Relaxed structures from a DFT study of Ga on Si's site at the C core of the basal 30° Shockley partial in SiC (P63mc)

They can include metastable forms and reference structures, such as a clean host or a free molecule. Learned potentials proposed many of the starting structures, and made any amorphous part.

The defect in the dipole's cell (C448GaSi447, charge -1), relaxed in r2SCAN:
896
Lattice="19.1785 -20.1684 -0.681 18.2296 20.1684 0.7312 0 0 12.3107" pbc="T T T"
Si 11.88 0.265 0.045
Si 20.817 -2.199 0.133
C 15.401 -0.33 0.088
C 17.268 -17.957 0.192
Si 20.841 -17.335 0.196
C 20.897 -5.353 0.242
Si 19.105 -4.729 0.229
C 19.053 -2.834 0.158
C 24.432 -2.799 0.185
Si 15.492 -2.218 0.193
Si 26.208 -2.137 0.197
C 15.551 -15.434 0.286
C 20.885 -15.44 0.251
Si 19.115 -14.81 0.261
C 19.139 -12.912 0.292
C 24.501 -12.919 0.317
Si 15.585 -12.289 0.325
Si 20.925 -12.288 0.293
C 15.592 -10.404 0.325
C 20.931 -10.395 0.304
Si 17.369 -9.772 0.302
Si 22.714 -9.761 0.325
C 17.362 -7.879 0.285
C 22.706 -7.859 0.318
Si 15.582 -7.261 0.298
Si 20.918 -7.244 0.284
C 15.563 -5.376 0.271
Si 13.781 -4.755 0.31
Si 24.473 -4.696 0.279
C 13.744 -2.863 0.275
Si 10.25 -2.316 0.334
C 13.805 -12.904 0.364
C 10.257 -10.392 0.426
C 26.288 -10.399 0.386
Si 12.036 -9.775 0.375
C 12.034 -7.894 0.356
Si 10.252 -7.285 0.416
Si 26.285 -7.211 0.393
C 10.251 -5.416 0.42
C 26.28 -5.298 0.359
Si 28.071 -9.767 0.452
C 28.067 -7.853 0.478
Si 8.478 -4.784 0.494
Si 29.895 -4.698 0.544
C 8.49 -2.914 0.536
C 31.673 -5.35 0.597
C 29.939 -2.801 0.604
Si 8.664 0.238 0.581
C 3.213 -2.854 0.667
Si 4.992 -2.212 0.662
Si 31.753 -2.192 0.69
C 5.021 -0.365 0.843
C 31.878 -0.297 0.837
Si 3.327 0.304 0.791
Si 35.421 0.32 0.837
Si 30.142 0.344 0.91
C 3.426 2.204 0.876
Si 7.046 2.807 0.938
C 8.848 2.116 0.991
C 30.201 2.242 1.026
Si 33.74 2.845 0.962
C 7.098 4.708 1.01
Si 5.304 5.343 0.966
Si 7.112 7.863 1.043
Si 28.48 2.971 1.142
Si 10.696 5.296 1.123
Si 32.018 5.374 1.07
C 10.691 7.214 1.125
C 28.49 4.827 1.163
Si 26.71 5.42 1.24
C 26.708 7.296 1.231
Si 12.472 7.853 1.207
Si 28.488 7.904 1.172
C 12.465 9.755 1.217
Si 24.926 10.399 1.227
C 24.928 12.278 1.222
Si 12.473 12.923 1.248
C 24.998 2.252 1.315
C 12.499 4.685 1.259
C 23.183 4.752 1.322
Si 16.077 5.349 1.328
Si 21.404 5.372 1.343
C 16.053 7.246 1.284
C 21.384 7.263 1.309
Si 17.828 7.875 1.304
Si 23.154 7.896 1.284
C 17.818 9.764 1.292
C 23.15 9.774 1.265
Si 14.249 10.39 1.262
Si 19.597 10.398 1.292
C 14.253 12.291 1.282
C 19.603 12.289 1.3
Si 17.828 12.915 1.308
Si 23.158 12.91 1.268
C 17.851 14.803 1.339
C 23.173 14.789 1.299
Si 16.082 15.438 1.339
Si 21.409 15.43 1.336
Si 25.073 0.352 1.437
C 14.344 2.19 1.423
C 19.708 2.215 1.428
Si 12.524 2.785 1.353
Si 17.919 2.837 1.427
Si 23.224 2.864 1.372
C 17.867 4.726 1.359
C 16.13 17.333 1.4
Si 17.923 17.964 1.417
C 23.343 -0.297 1.526
Si 19.808 0.32 1.535
C 17.999 19.859 1.496
C 18.062 -0.322 1.575
Si 14.455 0.298 1.601
C 19.928 -17.957 1.722
Si 18.167 -17.329 1.74
C 16.395 -2.846 1.732
C 21.73 -2.822 1.695
Si 18.15 -2.21 1.686
Si 23.501 -2.182 1.689
C 12.671 -0.351 1.696
C 18.213 -15.438 1.795
Si 16.447 -14.806 1.825
Si 21.794 -14.816 1.798
C 21.818 -12.914 1.829
Si 18.252 -12.29 1.835
C 18.259 -10.401 1.84
Si 20.038 -9.767 1.839
C 14.695 -7.881 1.847
C 20.03 -7.871 1.825
Si 18.247 -7.253 1.817
C 18.226 -5.364 1.78
C 23.581 -5.333 1.82
Si 16.441 -4.739 1.792
Si 21.782 -4.718 1.775
C 27.206 -2.721 1.816
Si 12.828 -2.233 1.806
C 16.47 -12.912 1.855
Si 12.924 -12.275 1.914
Si 23.607 -12.293 1.852
C 12.928 -10.399 1.906
C 23.609 -10.393 1.87
Si 14.702 -9.772 1.867
Si 25.394 -9.759 1.915
C 25.387 -7.845 1.921
Si 12.913 -7.266 1.882
Si 23.597 -7.23 1.862
C 12.895 -5.38 1.866
Si 11.113 -4.757 1.941
Si 27.191 -4.654 1.904
C 11.07 -2.833 1.949
Si 9.364 -9.775 1.974
C 9.363 -7.902 1.961
Si 7.589 -7.277 2.021
Si 28.966 -7.223 2.034
C 7.599 -5.407 2.044
C 28.975 -5.317 2.051
Si 5.839 -4.752 2.105
Si 7.663 -2.259 2.113
Si 29.051 -2.159 2.144
Si 32.582 -4.722 2.16
C 5.879 -2.87 2.167
C 32.63 -2.825 2.228
Si 2.346 -2.205 2.215
C 7.824 -0.369 2.195
Si 34.431 -2.201 2.266
C 2.397 -0.312 2.304
Si 0.659 0.319 2.321
Si 6.01 0.278 2.278
Si 27.635 0.55 2.347
C 34.518 -0.306 2.366
Si 32.762 0.329 2.402
C 6.127 2.176 2.448
Si 4.347 2.816 2.429
C 29.273 -0.293 2.455
C 32.844 2.219 2.496
C 4.395 4.716 2.49
Si 9.775 2.725 2.615
Si 31.092 2.861 2.566
C 9.793 4.649 2.628
C 31.124 4.75 2.615
Si 8.002 5.318 2.564
C 8.011 7.231 2.59
C 27.619 2.368 2.705
Si 29.37 5.418 2.694
C 29.376 7.295 2.703
Si 9.793 7.852 2.655
C 9.788 9.759 2.681
Si 11.57 10.393 2.746
Si 25.852 2.918 2.825
C 25.827 4.79 2.798
Si 13.395 5.328 2.8
Si 24.054 5.396 2.845
C 13.376 7.231 2.761
C 24.043 7.28 2.821
Si 15.154 7.865 2.811
Si 20.494 7.884 2.846
Si 25.818 7.903 2.777
C 15.144 9.759 2.807
C 20.486 9.768 2.83
C 25.815 9.775 2.758
Si 16.926 10.394 2.829
Si 22.262 10.402 2.809
C 11.57 12.302 2.773
C 16.931 12.29 2.842
C 22.267 12.288 2.81
Si 15.153 12.915 2.831
Si 20.495 12.914 2.839
C 11.609 2.136 2.896
C 22.357 2.229 2.93
Si 15.24 2.823 2.95
C 15.193 4.714 2.868
C 20.528 4.735 2.893
Si 18.746 5.36 2.89
C 18.722 7.254 2.85
C 15.177 14.807 2.862
C 20.515 14.798 2.871
Si 18.749 15.436 2.888
C 18.791 17.328 2.947
C 26.054 -0.247 2.99
Si 22.446 0.335 3.046
C 17.04 2.206 2.975
Si 20.577 2.847 2.952
C 15.408 -0.334 3.132
C 20.701 -0.312 3.093
Si 17.151 0.31 3.089
C 19.051 -2.834 3.239
Si 20.815 -2.199 3.213
C 17.267 -17.956 3.27
Si 20.838 -17.335 3.272
C 20.888 -15.442 3.328
Si 19.115 -14.81 3.338
C 15.564 -5.376 3.346
C 20.896 -5.353 3.321
Si 19.104 -4.729 3.308
C 13.745 -2.867 3.332
C 24.448 -2.787 3.262
Si 15.492 -2.222 3.258
Si 26.236 -2.118 3.281
Si 11.791 0.255 3.294
C 15.551 -15.434 3.363
C 13.806 -12.904 3.442
C 19.14 -12.913 3.369
C 24.5 -12.921 3.393
Si 15.585 -12.288 3.401
Si 20.926 -12.291 3.37
C 15.592 -10.404 3.4
C 20.932 -10.397 3.381
Si 17.369 -9.772 3.379
Si 22.714 -9.763 3.403
C 12.033 -7.894 3.433
C 17.362 -7.879 3.361
C 22.705 -7.861 3.396
Si 15.582 -7.261 3.376
Si 20.918 -7.244 3.363
C 26.282 -5.298 3.435
Si 13.782 -4.758 3.383
Si 24.479 -4.689 3.356
C 10.257 -10.391 3.505
C 26.288 -10.399 3.464
Si 12.036 -9.774 3.451
Si 28.071 -9.767 3.529
Si 10.252 -7.286 3.484
Si 26.285 -7.211 3.469
C 10.248 -5.418 3.49
C 28.067 -7.853 3.555
Si 8.475 -4.79 3.582
Si 29.894 -4.7 3.626
C 8.475 -2.919 3.645
Si 10.227 -2.316 3.595
C 31.672 -5.35 3.675
C 3.219 -2.845 3.736
C 29.934 -2.803 3.694
Si 5.002 -2.219 3.717
Si 31.748 -2.187 3.775
C 5.081 -0.326 3.807
Si 3.327 0.308 3.835
Si 8.589 0.26 3.836
C 31.857 -0.293 3.933
Si 35.419 0.321 3.918
Si 30.101 0.352 4.005
C 3.427 2.202 3.951
Si 7.034 2.8 4.022
Si 33.74 2.846 4.039
Si 5.301 5.342 4.044
C 8.813 2.139 4.086
C 30.204 2.24 4.11
C 7.084 4.698 4.078
Si 32.018 5.374 4.147
Si 7.112 7.863 4.121
C 10.218 -0.506 4.159
Si 28.474 2.927 4.229
C 28.486 4.802 4.245
Si 10.699 5.296 4.197
C 10.692 7.213 4.202
C 12.505 4.689 4.33
Si 26.712 5.415 4.319
C 26.709 7.293 4.309
Si 12.473 7.852 4.284
Si 28.487 7.906 4.25
C 12.465 9.754 4.294
C 23.15 9.774 4.343
Si 14.249 10.39 4.34
Si 24.926 10.399 4.304
C 24.929 12.278 4.299
Si 12.473 12.923 4.326
Si 23.158 12.908 4.344
C 24.998 2.261 4.39
Si 12.536 2.795 4.425
Si 23.224 2.865 4.447
C 17.865 4.724 4.437
C 23.182 4.753 4.399
Si 16.076 5.348 4.406
Si 21.405 5.373 4.42
C 16.053 7.245 4.362
C 21.384 7.263 4.387
Si 17.828 7.875 4.382
Si 23.154 7.896 4.361
C 17.818 9.764 4.37
Si 19.597 10.398 4.37
C 14.253 12.291 4.36
C 19.603 12.29 4.377
Si 17.828 12.915 4.386
C 17.851 14.803 4.417
C 23.173 14.787 4.373
Si 16.081 15.438 4.417
Si 21.411 15.432 4.411
Si 25.113 0.369 4.498
C 14.359 2.191 4.494
C 19.705 2.215 4.507
Si 17.916 2.835 4.505
C 16.13 17.333 4.478
Si 17.921 17.964 4.495
C 23.363 -0.289 4.587
Si 19.798 0.319 4.614
C 17.992 19.859 4.578
C 12.849 -0.367 4.75
C 18.044 -0.32 4.655
Si 14.537 0.297 4.662
C 19.932 -17.96 4.799
Si 18.168 -17.331 4.818
C 16.385 -2.843 4.81
C 21.734 -2.82 4.77
Si 18.143 -2.209 4.764
Si 23.506 -2.174 4.762
C 18.215 -15.44 4.872
Si 16.447 -14.806 4.902
Si 21.791 -14.813 4.878
C 16.47 -12.912 4.933
C 21.817 -12.913 4.908
Si 18.252 -12.291 4.913
Si 23.607 -12.294 4.931
C 18.259 -10.401 4.918
C 23.61 -10.394 4.948
Si 14.707 -9.777 4.944
Si 20.038 -9.768 4.917
C 14.705 -7.894 4.924
C 20.029 -7.871 4.903
Si 18.246 -7.253 4.894
Si 23.597 -7.229 4.938
C 12.928 -5.419 4.943
C 18.222 -5.364 4.858
C 23.583 -5.333 4.894
Si 16.436 -4.738 4.87
Si 21.784 -4.716 4.852
C 27.197 -2.731 4.897
Si 12.873 -2.261 4.88
Si 12.924 -12.274 4.991
C 12.928 -10.397 4.984
Si 25.393 -9.758 4.992
C 9.365 -7.893 5.039
C 25.388 -7.845 4.998
Si 12.929 -7.286 4.96
Si 11.153 -4.837 5.016
Si 27.189 -4.657 4.982
C 11.169 -3.009 5.018
Si 9.365 -9.771 5.052
Si 7.587 -7.278 5.1
Si 28.965 -7.225 5.112
C 7.59 -5.409 5.123
C 28.973 -5.321 5.13
Si 5.828 -4.757 5.181
Si 32.583 -4.723 5.237
C 5.843 -2.874 5.241
Si 7.601 -2.251 5.197
Si 29.022 -2.148 5.223
C 32.634 -2.828 5.303
Si 2.355 -2.208 5.293
Si 34.432 -2.201 5.343
C 7.616 -0.358 5.295
C 2.432 -0.314 5.371
C 34.52 -0.306 5.441
Si 0.672 0.316 5.394
Si 5.927 0.301 5.368
C 29.16 -0.262 5.516
Si 32.771 0.331 5.471
C 6.103 2.19 5.529
Si 4.335 2.828 5.513
C 32.846 2.221 5.574
Si 31.096 2.863 5.641
C 4.389 4.721 5.568
Si 8.001 5.309 5.638
Si 9.796 2.738 5.687
C 9.798 4.654 5.703
C 31.126 4.751 5.692
C 8.009 7.224 5.664
Si 9.793 7.848 5.731
C 27.591 2.372 5.778
Si 29.372 5.42 5.763
C 13.375 7.229 5.84
C 29.377 7.296 5.777
C 9.787 9.757 5.758
C 25.816 9.777 5.835
Si 11.57 10.392 5.824
C 10.245 -0.516 5.899
Si 25.837 2.928 5.9
C 15.191 4.713 5.948
C 25.822 4.797 5.877
Si 13.393 5.325 5.881
Si 24.051 5.4 5.922
C 18.722 7.254 5.928
C 24.042 7.283 5.898
Si 15.154 7.865 5.889
Si 20.494 7.884 5.924
Si 25.818 7.904 5.853
C 15.144 9.758 5.885
C 20.486 9.768 5.907
Si 16.926 10.393 5.907
Si 22.262 10.402 5.886
C 11.569 12.301 5.85
C 16.931 12.289 5.92
C 22.268 12.288 5.888
Si 15.153 12.915 5.908
Si 20.496 12.916 5.916
C 15.178 14.806 5.94
C 20.517 14.801 5.947
C 25.947 -0.285 6.046
C 11.64 2.154 5.955
C 22.361 2.229 6.007
Si 15.236 2.822 6.03
Si 20.579 2.847 6.029
C 20.529 4.735 5.97
Si 18.746 5.36 5.967
Si 18.751 15.437 5.965
C 18.796 17.33 6.023
Si 22.458 0.335 6.114
Si 27.589 0.554 6.142
C 17.038 2.206 6.057
C 15.398 -0.33 6.241
C 20.709 -0.312 6.165
Si 11.868 0.264 6.201
Si 17.146 0.311 6.186
C 17.267 -17.957 6.348
C 19.053 -2.834 6.314
C 24.432 -2.8 6.341
Si 15.491 -2.219 6.348
Si 20.818 -2.199 6.288
Si 20.838 -17.336 6.354
C 15.551 -15.434 6.441
C 20.887 -15.442 6.406
Si 19.115 -14.811 6.416
C 19.141 -12.913 6.447
Si 20.926 -12.291 6.448
C 17.362 -7.879 6.44
Si 20.918 -7.244 6.439
C 15.563 -5.376 6.426
C 20.897 -5.353 6.398
Si 19.105 -4.729 6.384
Si 24.473 -4.696 6.434
C 13.744 -2.863 6.429
Si 26.208 -2.137 6.352
C 13.805 -12.904 6.52
C 24.502 -12.924 6.471
Si 15.585 -12.289 6.48
C 15.592 -10.404 6.48
C 20.932 -10.397 6.459
C 26.287 -10.399 6.54
Si 12.036 -9.775 6.531
Si 17.369 -9.772 6.458
Si 22.714 -9.762 6.48
C 12.033 -7.894 6.511
C 22.706 -7.859 6.473
Si 15.582 -7.261 6.454
Si 26.285 -7.211 6.548
C 26.28 -5.298 6.514
Si 13.781 -4.756 6.466
Si 10.248 -2.318 6.491
C 10.257 -10.392 6.582
Si 28.071 -9.767 6.607
C 28.067 -7.854 6.633
Si 10.252 -7.285 6.572
C 10.25 -5.415 6.575
Si 8.478 -4.785 6.65
Si 29.895 -4.698 6.699
C 8.488 -2.909 6.688
C 31.672 -5.35 6.752
C 3.218 -2.847 6.82
C 29.939 -2.801 6.759
Si 5 -2.221 6.803
Si 31.753 -2.192 6.845
Si 8.663 0.244 6.75
C 5.073 -0.329 6.888
Si 3.324 0.307 6.934
C 31.877 -0.297 6.993
Si 35.417 0.321 6.992
C 3.425 2.201 7.032
Si 30.141 0.344 7.066
C 8.849 2.114 7.146
Si 7.048 2.784 7.102
Si 33.74 2.845 7.117
Si 5.304 5.336 7.123
C 30.201 2.242 7.181
C 7.092 4.687 7.154
Si 32.017 5.374 7.225
Si 7.112 7.862 7.197
Si 28.48 2.971 7.298
C 28.49 4.826 7.319
Si 10.698 5.296 7.278
C 10.692 7.213 7.28
Si 28.488 7.904 7.327
C 12.5 4.684 7.414
Si 26.71 5.42 7.396
C 16.053 7.246 7.439
C 26.708 7.296 7.387
Si 12.473 7.852 7.362
Si 23.154 7.896 7.439
C 12.465 9.754 7.372
C 17.818 9.764 7.448
C 23.149 9.774 7.421
Si 14.249 10.389 7.417
Si 19.597 10.398 7.447
Si 24.926 10.398 7.382
C 14.253 12.291 7.437
C 24.928 12.277 7.377
Si 12.473 12.923 7.404
Si 23.158 12.907 7.424
C 24.998 2.252 7.471
Si 12.524 2.785 7.509
Si 23.224 2.864 7.527
C 17.867 4.725 7.514
C 23.183 4.752 7.477
Si 16.077 5.349 7.483
Si 21.404 5.372 7.498
C 21.384 7.263 7.465
Si 17.828 7.875 7.46
C 19.603 12.29 7.454
Si 17.828 12.915 7.463
C 17.851 14.803 7.494
C 23.172 14.786 7.453
Si 16.081 15.438 7.494
Si 21.41 15.431 7.492
Si 25.073 0.352 7.592
C 14.344 2.19 7.577
C 19.708 2.215 7.583
Si 17.919 2.836 7.582
C 16.129 17.333 7.555
Si 17.92 17.964 7.572
C 17.992 19.859 7.648
C 18.062 -0.322 7.729
C 23.343 -0.297 7.682
Si 19.808 0.32 7.69
Si 18.15 -2.21 7.841
Si 23.501 -2.182 7.845
C 12.669 -0.352 7.847
Si 14.454 0.298 7.754
C 19.929 -17.959 7.878
Si 18.169 -17.329 7.896
C 18.214 -15.439 7.949
C 18.226 -5.365 7.935
Si 16.441 -4.739 7.947
Si 21.782 -4.718 7.931
C 16.395 -2.846 7.886
C 21.73 -2.822 7.85
Si 16.447 -14.806 7.98
Si 21.795 -14.817 7.956
C 16.47 -12.913 8.01
C 21.819 -12.914 7.985
Si 18.252 -12.291 7.99
Si 23.607 -12.293 8.008
C 18.259 -10.401 7.995
C 23.609 -10.393 8.025
Si 14.702 -9.772 8.022
Si 20.039 -9.767 7.994
C 14.695 -7.881 8.002
C 20.03 -7.871 7.98
Si 12.913 -7.266 8.038
Si 18.247 -7.253 7.972
Si 23.597 -7.23 8.017
C 12.895 -5.381 8.021
C 23.581 -5.333 7.975
C 27.206 -2.721 7.972
Si 12.828 -2.234 7.961
Si 12.924 -12.275 8.069
C 12.928 -10.399 8.061
Si 9.364 -9.775 8.13
Si 25.393 -9.759 8.07
C 9.363 -7.902 8.116
C 25.387 -7.846 8.076
Si 11.113 -4.758 8.098
Si 27.191 -4.654 8.059
C 11.07 -2.834 8.103
Si 7.589 -7.277 8.176
Si 28.966 -7.223 8.19
C 7.599 -5.407 8.198
C 28.975 -5.317 8.207
Si 5.839 -4.753 8.257
Si 32.582 -4.722 8.315
C 5.878 -2.872 8.31
Si 7.663 -2.261 8.274
Si 29.051 -2.159 8.3
C 7.827 -0.371 8.349
C 32.63 -2.825 8.383
Si 2.345 -2.208 8.371
Si 34.431 -2.201 8.422
C 2.398 -0.315 8.441
Si 6.012 0.276 8.429
C 34.517 -0.306 8.522
Si 0.66 0.318 8.468
Si 27.635 0.55 8.503
C 29.273 -0.293 8.611
Si 32.762 0.329 8.558
C 6.127 2.173 8.608
Si 4.348 2.814 8.593
C 4.396 4.714 8.646
C 32.844 2.219 8.652
Si 31.093 2.861 8.722
Si 8.003 5.317 8.715
C 8.011 7.231 8.738
Si 9.778 2.724 8.778
C 9.794 4.648 8.781
C 31.124 4.75 8.77
Si 29.37 5.418 8.85
Si 9.794 7.852 8.808
C 9.788 9.759 8.836
C 27.619 2.368 8.861
C 13.376 7.231 8.916
C 29.376 7.295 8.859
Si 25.818 7.903 8.932
C 25.815 9.775 8.913
Si 11.57 10.393 8.901
C 11.57 12.302 8.928
Si 25.852 2.918 8.98
C 15.193 4.714 9.023
C 20.528 4.735 9.049
C 25.827 4.79 8.953
Si 13.395 5.329 8.955
Si 18.746 5.36 9.045
Si 24.054 5.396 9
C 18.721 7.254 9.006
C 24.043 7.28 8.976
Si 15.154 7.865 8.966
Si 20.494 7.884 9.001
C 15.144 9.759 8.962
C 20.486 9.768 8.985
Si 16.926 10.394 8.984
Si 22.262 10.402 8.965
C 16.932 12.29 8.997
C 22.267 12.288 8.966
Si 15.153 12.915 8.986
Si 20.495 12.914 8.993
C 15.177 14.807 9.017
C 20.514 14.797 9.023
Si 18.749 15.435 9.042
C 26.054 -0.247 9.146
C 11.612 2.136 9.05
C 17.041 2.206 9.13
C 22.357 2.229 9.085
Si 15.241 2.823 9.105
Si 20.577 2.847 9.108
C 18.79 17.327 9.099
C 20.701 -0.312 9.248
Si 17.152 0.31 9.243
Si 22.446 0.335 9.202
C 15.409 -0.334 9.285
C 17.269 -17.957 9.425
Si 20.845 -17.337 9.43
C 19.051 -2.834 9.394
C 24.448 -2.787 9.417
Si 15.492 -2.222 9.412
Si 20.815 -2.199 9.368
Si 26.236 -2.118 9.436
Si 11.8 0.254 9.449
C 15.552 -15.434 9.518
C 20.887 -15.441 9.484
Si 19.116 -14.811 9.493
C 19.14 -12.913 9.524
C 24.5 -12.916 9.548
Si 20.925 -12.288 9.525
C 20.931 -10.395 9.535
Si 17.369 -9.772 9.535
C 17.362 -7.879 9.516
Si 15.582 -7.261 9.531
Si 20.918 -7.244 9.518
C 15.564 -5.376 9.501
C 20.896 -5.353 9.477
Si 13.782 -4.758 9.538
Si 19.104 -4.729 9.463
Si 24.479 -4.689 9.511
C 13.745 -2.867 9.486
C 13.806 -12.904 9.597
Si 15.585 -12.289 9.557
C 15.592 -10.404 9.555
C 26.288 -10.399 9.618
Si 12.036 -9.775 9.607
Si 22.714 -9.762 9.557
C 12.034 -7.894 9.588
C 22.705 -7.86 9.551
Si 10.252 -7.287 9.64
Si 26.285 -7.211 9.625
C 10.249 -5.419 9.645
C 26.282 -5.298 9.59
C 10.256 -10.391 9.66
Si 28.071 -9.767 9.684
C 28.067 -7.853 9.71
Si 8.476 -4.789 9.738
C 31.672 -5.35 9.83
Si 29.894 -4.7 9.782
C 8.477 -2.923 9.798
C 29.935 -2.803 9.849
Si 10.228 -2.314 9.751
C 5.032 -0.371 9.85
C 3.211 -2.858 9.89
Si 4.992 -2.222 9.86
Si 31.748 -2.187 9.93
Si 3.335 0.301 9.979
Si 8.597 0.252 10.006
C 31.858 -0.293 10.089
Si 35.423 0.32 10.072
C 3.433 2.201 10.109
Si 30.102 0.352 10.161
C 8.815 2.14 10.243
Si 7.035 2.816 10.195
Si 33.741 2.845 10.194
C 7.09 4.717 10.225
Si 5.302 5.346 10.203
C 10.239 -0.504 10.301
C 30.204 2.24 10.265
Si 32.019 5.374 10.302
Si 7.112 7.862 10.274
Si 28.474 2.927 10.384
C 28.486 4.802 10.4
Si 10.698 5.296 10.353
C 10.691 7.214 10.356
Si 12.473 7.852 10.439
Si 28.487 7.906 10.406
C 12.466 9.754 10.45
C 24.998 2.261 10.545
C 12.505 4.689 10.485
Si 26.712 5.415 10.474
C 16.052 7.245 10.517
C 21.384 7.263 10.542
C 26.709 7.293 10.464
Si 17.828 7.875 10.538
Si 23.154 7.896 10.517
C 17.818 9.764 10.525
C 23.15 9.774 10.498
Si 14.249 10.39 10.495
Si 19.597 10.398 10.525
Si 24.926 10.4 10.46
C 14.253 12.291 10.515
C 19.603 12.289 10.532
C 24.929 12.279 10.454
Si 12.473 12.923 10.482
Si 17.828 12.915 10.541
Si 23.159 12.911 10.5
C 23.173 14.789 10.527
C 14.362 2.192 10.649
Si 12.538 2.795 10.58
Si 23.224 2.865 10.602
C 17.865 4.724 10.592
C 23.182 4.753 10.554
Si 16.076 5.348 10.561
Si 21.405 5.373 10.575
C 17.852 14.803 10.572
Si 16.082 15.438 10.572
Si 21.408 15.429 10.566
C 16.131 17.333 10.633
C 23.363 -0.289 10.742
Si 25.113 0.369 10.653
C 19.705 2.215 10.662
Si 17.916 2.835 10.661
Si 17.923 17.963 10.65
C 17.999 19.858 10.73
C 18.044 -0.32 10.81
Si 14.544 0.298 10.817
Si 19.798 0.319 10.77
C 21.734 -2.82 10.925
Si 18.143 -2.209 10.919
Si 23.506 -2.174 10.917
C 12.861 -0.366 10.904
C 19.934 -17.961 10.955
Si 18.171 -17.332 10.973
C 18.215 -15.44 11.027
Si 21.788 -14.804 11.033
Si 18.246 -7.252 11.05
C 18.222 -5.364 11.013
C 23.583 -5.334 11.049
Si 16.436 -4.737 11.026
Si 21.784 -4.716 11.007
C 16.384 -2.843 10.965
Si 12.873 -2.26 11.035
Si 16.447 -14.806 11.058
C 16.47 -12.912 11.088
C 21.813 -12.905 11.063
Si 12.924 -12.275 11.146
Si 18.252 -12.29 11.068
Si 23.605 -12.292 11.086
C 12.929 -10.398 11.139
C 18.259 -10.401 11.073
C 23.609 -10.392 11.104
Si 14.707 -9.777 11.1
Si 20.038 -9.768 11.072
Si 25.394 -9.758 11.148
C 14.706 -7.894 11.079
C 20.029 -7.871 11.058
Si 12.93 -7.286 11.115
Si 23.598 -7.23 11.093
C 12.929 -5.42 11.098
Si 27.189 -4.657 11.138
C 27.197 -2.731 11.053
Si 9.365 -9.77 11.208
C 9.364 -7.892 11.195
C 25.388 -7.845 11.153
Si 11.153 -4.838 11.171
C 11.171 -3.011 11.172
Si 7.587 -7.275 11.255
Si 28.965 -7.225 11.268
C 7.589 -5.407 11.279
C 28.973 -5.321 11.285
Si 5.827 -4.745 11.338
Si 32.584 -4.723 11.392
C 5.838 -2.864 11.396
Si 2.358 -2.21 11.448
Si 7.603 -2.237 11.355
Si 29.022 -2.148 11.379
C 7.678 -0.387 11.447
C 32.635 -2.828 11.459
Si 34.434 -2.201 11.498
C 2.438 -0.317 11.525
Si 0.681 0.314 11.549
Ga 5.894 0.325 11.517
C 34.524 -0.306 11.596
Si 32.774 0.33 11.627
C 29.16 -0.262 11.671
C 32.847 2.221 11.729
C 6.115 2.312 11.702
Si 4.35 2.844 11.673
C 4.377 4.742 11.724
Si 9.795 2.736 11.842
Si 31.097 2.863 11.796
C 31.126 4.751 11.847
Si 8.002 5.316 11.794
C 8.01 7.23 11.82
C 27.591 2.372 11.934
C 9.799 4.656 11.859
Si 29.372 5.42 11.919
C 29.377 7.296 11.933
Si 9.793 7.851 11.887
C 9.788 9.758 11.913
C 25.822 4.797 12.033
Si 13.392 5.325 12.036
C 13.375 7.229 11.995
Si 15.153 7.865 12.044
Si 25.818 7.904 12.009
C 15.144 9.758 12.04
C 25.816 9.777 11.991
Si 11.57 10.393 11.979
Si 22.263 10.403 12.042
C 11.57 12.301 12.006
C 22.268 12.289 12.043
C 10.267 -0.517 12.06
C 11.644 2.155 12.11
Si 25.837 2.928 12.055
C 15.191 4.713 12.104
C 20.529 4.735 12.126
Si 18.746 5.36 12.123
Si 24.051 5.4 12.078
C 18.722 7.254 12.083
C 24.042 7.283 12.054
Si 20.494 7.884 12.079
C 20.486 9.769 12.063
Si 16.926 10.393 12.062
C 16.932 12.289 12.075
Si 15.154 12.915 12.064
Si 20.496 12.914 12.072
C 15.178 14.806 12.095
C 20.516 14.796 12.103
Si 18.751 15.436 12.121
C 25.947 -0.285 12.202
C 17.038 2.206 12.213
C 22.361 2.229 12.162
Si 15.237 2.823 12.186
Si 20.579 2.847 12.185
C 18.796 17.329 12.179
C 20.709 -0.312 12.321
Si 17.148 0.311 12.342
Si 22.458 0.335 12.269
Si 27.589 0.554 12.297
